Relaxed structures from a DFT study of a free-standing (112) film of 8 cation layers cut from tetragonal (P42/nmc) Hf0.5Zr0.5O2; indexed on a 3.6 × 3.6 × 5.2 Å cell, Hf and Zr in alternate planes, with 4 H2O taken up on each face per 37 Å² cell

They can include metastable forms, forms that only their symmetry keeps from distorting, and reference structures, such as a clean host or a free molecule. Many lattices were held, and may come from another functional. Learned potentials proposed many of the starting structures, and made any amorphous part.

A film (16 H, 8 Hf, 40 O and 8 Zr atoms), relaxed in r2SCAN+rVV10:
72
Lattice="5.0625 0 0 0 7.2434 0 0 0 31.7" pbc="T T F"
H 3.506 0.337 6.984
H 1.517 3.959 7.02
H 0.508 0.097 7.52
H 3.69 2.362 7.512
O 3.573 3.359 7.481
H 4.492 3.715 7.53
H 1.318 5.987 7.523
O 1.428 6.982 7.473
O 3.912 0.756 7.753
O 1.121 4.369 7.798
H 0.478 1.878 8.482
H 4.583 5.437 8.484
O 3.874 5.534 9.133
O 1.167 1.947 9.155
Zr 2.629 0.334 9.463
Hf 2.422 3.952 9.475
O 3.527 2.257 9.894
O 1.546 5.862 9.909
O 3.892 0.115 11.076
O 1.172 3.713 11.1
Hf 4.984 2.112 11.291
Zr 0.066 5.745 11.301
O 1.347 0.632 11.439
O 3.707 4.242 11.422
O 3.789 2.018 12.928
O 1.286 5.671 12.938
Hf 2.502 0.398 13.126
Zr 2.537 4.019 13.107
O 1.277 2.387 13.334
O 3.806 6.044 13.316
O 3.783 3.891 14.745
O 1.259 0.244 14.753
Zr 0.002 2.268 14.944
Hf 5.028 5.889 14.95
O 3.791 0.639 15.123
O 1.244 4.279 15.131
O 1.26 2.127 16.579
O 3.774 5.73 16.571
Zr 2.531 0.497 16.757
Hf 2.496 4.119 16.751
O 3.79 2.522 16.948
O 1.25 6.118 16.955
O 3.803 0.378 18.368
O 1.271 3.966 18.384
Hf 5.031 2.367 18.577
Zr 0.001 5.99 18.593
O 1.253 0.745 18.773
O 3.814 4.337 18.763
O 3.871 2.133 20.263
O 1.167 5.765 20.279
Hf 2.447 0.653 20.409
Zr 2.591 4.264 20.399
O 1.352 2.651 20.62
O 3.695 6.294 20.601
O 0.989 0.509 21.805
O 4.07 4.145 21.79
Zr 0.09 2.43 22.237
Hf 4.947 6.055 22.224
O 3.692 0.816 22.546
O 1.336 4.472 22.565
H 3.002 0.886 23.218
H 2.044 4.568 23.216
O 1.375 2.008 23.947
O 3.648 5.637 23.901
H 1.153 0.403 24.186
H 3.033 2.667 24.18
O 3.953 3.025 24.227
H 3.844 4.021 24.176
H 1.954 6.292 24.168
O 1.036 6.649 24.216
H 0.969 2.426 24.716
H 4.042 6.048 24.679

A film (16 H, 8 Hf, 40 O and 8 Zr atoms), relaxed in r2SCAN+rVV10:
72
Lattice="5.0625 0 0 0 7.2434 0 0 0 31.8" pbc="T T F"
O 4.741 2.608 7.007
H 4.32 1.735 7.124
H 3.367 6.937 7.083
H 4.031 3.242 7.203
H 1.52 3.82 7.23
O 2.165 4.336 7.73
H 1.489 5.988 7.684
O 1.287 6.958 7.779
H 0.274 7.073 7.785
O 3.837 0.007 7.864
H 0.544 2.299 8.457
H 4.365 5.511 8.637
O 1.133 2.152 9.243
O 4.385 4.824 9.322
Zr 2.51 0.42 9.538
O 3.594 2.208 9.686
Hf 2.474 3.897 9.719
O 1.854 5.827 10.208
O 4.318 0.05 10.598
Hf 4.976 2.038 11.172
Zr 5.056 5.567 11.302
O 1.221 3.669 11.424
O 1.706 0.929 11.491
O 3.767 3.918 11.549
O 4.241 1.514 12.97
O 1.224 5.86 12.979
O 3.755 6.033 13.108
Zr 2.486 4.158 13.214
Hf 2.455 0.426 13.328
O 1.756 2.359 13.845
O 4.303 3.874 14.305
Hf 4.998 5.814 14.815
Zr 4.995 2.076 14.942
O 1.199 0.23 15.051
O 3.728 0.379 15.182
O 1.753 4.736 15.17
O 1.196 2.393 16.619
O 4.285 5.279 16.631
O 3.731 2.542 16.749
Zr 2.464 0.696 16.858
Hf 2.468 4.201 16.985
O 1.773 6.141 17.494
O 4.289 0.412 17.953
Hf 4.987 2.345 18.472
Zr 5.019 5.858 18.587
O 1.226 3.981 18.692
O 1.712 1.257 18.831
O 3.758 4.154 18.821
O 4.239 1.839 20.309
O 1.238 6.095 20.253
O 3.754 6.343 20.375
Zr 2.527 4.444 20.498
Hf 2.447 0.73 20.629
O 1.789 2.718 21.201
O 4.387 4.184 21.591
O 1.065 0.56 22.115
Hf 5.007 6.114 22.081
Zr 5.043 2.347 22.262
O 1.855 5.187 22.478
O 3.666 0.616 22.558
H 1.835 4.5 23.163
H 3.078 0.469 23.344
O 1.308 2.761 23.935
H 2.808 2.937 24.015
O 3.821 3.052 24.022
H 4.023 4.021 24.117
O 4.7 5.674 24.07
H 4.055 6.19 24.571
H 1.505 6.767 24.596
H 1.792 1.031 24.676
H 0.839 3.073 24.716
O 2.215 0.158 24.793

A film (16 H, 8 Hf, 40 O and 8 Zr atoms), relaxed in r2SCAN+rVV10:
72
Lattice="5.0625 0 0 0 7.2434 0 0 0 31.8" pbc="T T F"
O 4.752 2.605 7.006
H 4.331 1.732 7.123
H 3.376 6.932 7.087
H 4.042 3.239 7.204
H 1.527 3.817 7.235
O 2.171 4.333 7.736
H 1.498 5.983 7.688
O 1.296 6.953 7.782
H 0.282 7.068 7.789
O 3.846 0.001 7.868
H 0.554 2.293 8.46
H 4.373 5.506 8.641
O 1.141 2.147 9.246
O 4.393 4.818 9.326
Zr 2.519 0.414 9.541
O 3.603 2.202 9.688
Hf 2.482 3.891 9.723
O 1.864 5.821 10.214
O 4.327 0.044 10.601
Hf 4.984 2.033 11.174
Zr 0.001 5.561 11.306
O 1.229 3.663 11.428
O 1.714 0.924 11.494
O 3.776 3.911 11.552
O 4.249 1.507 12.972
O 1.231 5.855 12.982
O 3.762 6.026 13.109
Zr 2.493 4.151 13.217
Hf 2.463 0.42 13.33
O 1.764 2.353 13.848
O 4.311 3.868 14.305
Hf 5.005 5.808 14.815
Zr 5.001 2.069 14.943
O 1.206 0.224 15.052
O 3.735 0.371 15.182
O 1.76 4.73 15.17
O 1.202 2.386 16.618
O 4.291 5.27 16.63
O 3.737 2.534 16.747
Zr 2.47 0.689 16.857
Hf 2.475 4.192 16.984
O 1.779 6.133 17.493
O 4.296 0.404 17.95
Hf 4.993 2.337 18.47
Zr 5.025 5.85 18.583
O 1.232 3.974 18.69
O 1.718 1.249 18.828
O 3.764 4.145 18.819
O 1.244 6.088 20.248
O 4.245 1.83 20.306
O 3.76 6.335 20.37
Zr 2.532 4.436 20.493
Hf 2.452 0.722 20.625
O 1.794 2.71 21.197
O 4.393 4.176 21.585
O 1.071 0.552 22.112
Hf 5.012 6.106 22.076
Zr 5.049 2.339 22.259
O 1.861 5.18 22.473
O 3.672 0.608 22.554
H 1.841 4.492 23.159
H 3.084 0.461 23.341
O 1.314 2.753 23.931
H 2.814 2.93 24.011
O 3.827 3.044 24.018
H 4.029 4.014 24.112
O 4.703 5.664 24.063
H 4.059 6.181 24.565
H 1.512 6.758 24.596
H 1.8 1.022 24.677
H 0.845 3.066 24.711
O 2.221 0.149 24.794
